Relaxed structures: P63mc CdSe(10-10) on P21/c LaVO4(010)

3 cells of CdSe(10-10) on 2 of LaVO4(010), with [1-213] along [001]; the film is strained by +4.4% and −4.9% in the plane and +0.0% along its normal. The learned potential PET-MAD placed the film on the substrate, for up to three pairs of terminations. DFT then relaxed up to 6 Å on each side of the interface, with the rest of the substrate held and the rest of the film rigid, and the same atoms of each slab alone.

The interface (36 Cd, 20 La, 80 O, 36 Se and 20 V atoms), relaxed in r2SCAN+rVV10:
192
Lattice="4.8944 6.7786 0 -8.5196 6.7786 0 0 0 53.76" pbc="T T F"
O -2.253 5.15 7.056
O -4.066 11.929 7.056
O -6.486 6.565 7.619
O 0.222 6.565 7.619
V -0.911 5.399 8.078
V -2.724 12.177 8.078
La -4.32 5.332 8.192
La 2.387 5.332 8.192
O 0.143 4.057 8.347
O -6.067 9.58 8.284
O 0.64 9.58 8.284
O -1.67 10.835 8.347
O -3.857 7.684 8.688
O 2.85 7.684 8.688
V -4.975 8.839 9.342
V 1.732 8.839 9.342
La 0.216 1.865 9.442
La -1.596 8.644 9.442
O -1.645 6.028 9.517
O -3.457 12.807 9.517
O -2.073 3.218 9.912
O -3.886 9.997 9.912
O -4.278 5.22 10.583
O 2.429 5.22 10.583
O -6.049 8.274 10.571
O 0.658 8.274 10.571
O 0.286 3.504 11.304
O -1.527 10.282 11.304
O -0.173 0.804 11.71
La -2.016 4.907 11.691
O -1.986 7.582 11.71
La -3.829 11.685 11.691
V -5.406 4.756 11.799
V 1.301 4.756 11.799
O -6.519 5.952 12.24
O 0.189 5.952 12.24
O -2.23 2.595 12.602
O -4.042 9.374 12.602
V -1.134 1.352 13.009
V -2.947 8.131 13.009
O -4.442 4.159 13.079
O 2.265 4.159 13.079
La -6.264 8.291 13.071
La 0.443 8.291 13.071
O -4.025 6.889 13.436
O 2.682 6.889 13.436
O 0.026 1.734 14.226
O -1.839 5.045 14.189
O -1.786 8.512 14.226
O -3.652 11.824 14.189
O -6.307 6.669 14.979
O 0.4 6.669 14.979
La -4.068 5.266 15.344
La 2.639 5.266 15.344
O -5.89 9.398 15.336
O 0.817 9.398 15.336
V -0.678 5.427 15.406
V -2.491 12.205 15.406
O 0.417 4.183 15.813
O -1.395 10.962 15.813
O -3.843 7.573 16.231
O 2.865 7.573 16.231
V -4.938 8.816 16.638
V 1.769 8.816 16.638
La 0.192 1.877 16.7
O -1.63 6.009 16.708
La -1.621 8.655 16.7
O -3.442 12.787 16.708
O -2.048 3.279 17.065
O -3.86 10.058 17.065
O -4.234 5.123 17.818
O 2.474 5.123 17.818
O -6.099 8.434 17.855
O 0.608 8.434 17.855
O 0.235 3.499 18.608
O -1.578 10.278 18.608
O -0.183 0.77 18.965
V -5.394 4.741 19.035
V 1.313 4.741 19.035
La -2.004 4.902 18.973
O -1.995 7.549 18.965
La -3.817 11.681 18.973
O -6.484 5.99 19.4
O 0.226 5.997 19.387
O -2.272 2.539 19.798
O -4.077 9.341 19.807
V -1.149 1.347 20.25
V -2.952 8.151 20.249
O -4.449 4.202 20.347
La -6.298 8.284 20.331
La 0.437 8.3 20.329
O 2.244 4.191 20.36
O 2.746 6.841 20.692
O -3.962 6.892 20.752
O -1.735 4.812 21.392
O -0.02 1.796 21.478
O -1.826 8.595 21.48
O -3.602 11.654 21.496
O -6.307 6.531 22.12
O 0.389 6.599 22.102
O -5.973 9.376 22.519
O 0.883 9.538 22.526
La -4.098 5.285 22.599
La 2.682 5.281 22.636
V -0.715 5.421 22.621
V -2.52 12.182 22.735
O 0.352 4.272 23.368
O 2.701 7.598 23.38
O -1.403 11.014 23.383
O -1.895 6.149 23.593
O -4.167 7.527 23.773
O -3.583 13.006 23.771
La -0.015 1.945 23.902
La -1.891 8.618 23.914
V 1.583 8.787 23.893
V -5.134 8.933 23.943
O -3.987 10.13 24.204
O -2.226 3.132 24.624
O 0.262 8.317 24.839
O -6.416 8.954 25.104
Se 2.45 6.104 26.31
Se -6.488 6.181 26.497
Se -2.074 6.558 26.632
Cd -2.255 4.003 26.749
Cd 2.199 3.617 26.915
Cd -1.786 10.611 27.401
Se -0.143 2.709 27.718
Cd 4.623 6.763 27.681
Cd 0.326 6.88 27.675
Se 0.541 9.553 27.844
Cd -4.372 6.856 27.887
Se -4.07 9.51 27.924
Cd -0.017 3.515 30.292
Se 0.218 6.149 30.276
Se -3.842 12.971 30.291
Se -4.272 6.112 30.405
Cd 0.431 10.266 30.373
Cd -4.07 10.352 30.425
Se -2.246 2.735 31.527
Cd -6.499 6.882 31.543
Cd -2.027 6.882 31.543
Cd 2.444 6.882 31.543
Se -6.294 9.514 31.527
Se -1.823 9.514 31.527
Cd -2.239 3.494 34.059
Cd 2.232 3.494 34.059
Se -6.506 6.126 34.076
Se -2.034 6.126 34.076
Se 2.437 6.126 34.076
Cd -1.816 10.272 34.059
Se -0.01 2.735 35.277
Cd -4.263 6.882 35.293
Cd 0.208 6.882 35.293
Cd 4.68 6.882 35.293
Se -4.059 9.514 35.277
Se 0.413 9.514 35.277
Cd -0.004 3.494 37.809
Se -4.27 6.126 37.826
Se 0.201 6.126 37.826
Cd -4.052 10.272 37.809
Cd 0.42 10.272 37.809
Se -3.847 12.904 37.826
Se -2.246 2.735 39.026
Cd -6.499 6.882 39.043
Cd -2.027 6.882 39.043
Cd 2.444 6.882 39.043
Se -6.294 9.514 39.026
Se -1.823 9.514 39.026
Cd -2.239 3.494 41.559
Cd 2.232 3.494 41.559
Se -6.506 6.126 41.575
Se -2.034 6.126 41.575
Se 2.437 6.126 41.575
Cd -1.816 10.272 41.559
Cd -4.267 6.929 42.727
Cd 0.204 6.929 42.727
Cd 4.676 6.928 42.727
Se -0.007 2.778 42.803
Se -4.056 9.557 42.803
Se 0.416 9.557 42.803
Se -4.264 6.158 45.262
Se 0.208 6.158 45.262
Se -3.84 12.936 45.262
Cd -0.049 3.472 45.397
Cd -4.097 10.251 45.397
Cd 0.374 10.251 45.397
Cd -6.497 7.353 45.893
Cd -2.026 7.353 45.893
Cd 2.445 7.353 45.893
Se -2.279 2.957 46.712
Se -6.327 9.736 46.712
Se -1.856 9.736 46.712

The strained slab of P63mc CdSe(10-10) alone (36 Cd and 36 Se atoms), relaxed in r2SCAN+rVV10:
72
Lattice="4.8944 6.7786 0 -8.5196 6.7786 0 0 0 33.6" pbc="T T F"
Se -6.547 6.357 6.64
Se -2.075 6.357 6.64
Se 2.395 6.356 6.64
Cd -2.24 3.977 7.461
Cd 2.23 3.976 7.463
Cd -1.816 10.755 7.463
Cd -4.316 6.873 7.954
Cd 0.156 6.872 7.953
Cd 4.625 6.869 7.954
Se -0.009 2.78 8.086
Se -4.056 9.561 8.087
Se 0.417 9.561 8.085
Se -4.274 6.178 10.55
Se 0.198 6.176 10.549
Se -3.851 12.957 10.549
Cd -0.013 3.55 10.624
Cd -4.062 10.328 10.625
Cd 0.41 10.328 10.624
Se -2.254 2.743 11.775
Cd -6.506 6.889 11.791
Cd -2.035 6.889 11.791
Cd 2.437 6.889 11.791
Se -6.302 9.521 11.775
Se -1.83 9.521 11.775
Cd -2.247 3.501 14.307
Cd 2.225 3.501 14.307
Se -6.513 6.133 14.324
Se -2.042 6.133 14.324
Se 2.43 6.133 14.324
Cd -1.823 10.28 14.307
Se -0.018 2.743 15.524
Cd -4.27 6.889 15.541
Cd 0.201 6.889 15.541
Cd 4.672 6.889 15.541
Se -4.066 9.521 15.524
Se 0.405 9.521 15.524
Cd -0.011 3.501 18.057
Se -4.277 6.133 18.073
Se 0.194 6.133 18.073
Cd -4.059 10.28 18.057
Cd 0.412 10.28 18.057
Se -3.854 12.912 18.073
Se -2.254 2.743 19.274
Cd -6.506 6.889 19.291
Cd -2.035 6.889 19.291
Cd 2.437 6.889 19.291
Se -6.302 9.521 19.274
Se -1.83 9.521 19.274
Cd -2.247 3.501 21.807
Cd 2.225 3.501 21.807
Se -6.513 6.133 21.823
Se -2.042 6.133 21.823
Se 2.43 6.133 21.823
Cd -1.823 10.28 21.807
Cd -4.275 6.936 22.974
Cd 0.197 6.936 22.974
Cd 4.668 6.936 22.974
Se -0.015 2.786 23.051
Se -4.063 9.565 23.051
Se 0.408 9.565 23.051
Se -4.271 6.165 25.509
Se 0.2 6.165 25.509
Se -3.848 12.944 25.509
Cd -0.057 3.479 25.645
Cd -4.105 10.258 25.645
Cd 0.367 10.258 25.645
Cd -6.505 7.36 26.141
Cd -2.033 7.36 26.141
Cd 2.438 7.36 26.141
Se -2.286 2.965 26.96
Se -6.334 9.743 26.96
Se -1.863 9.743 26.96
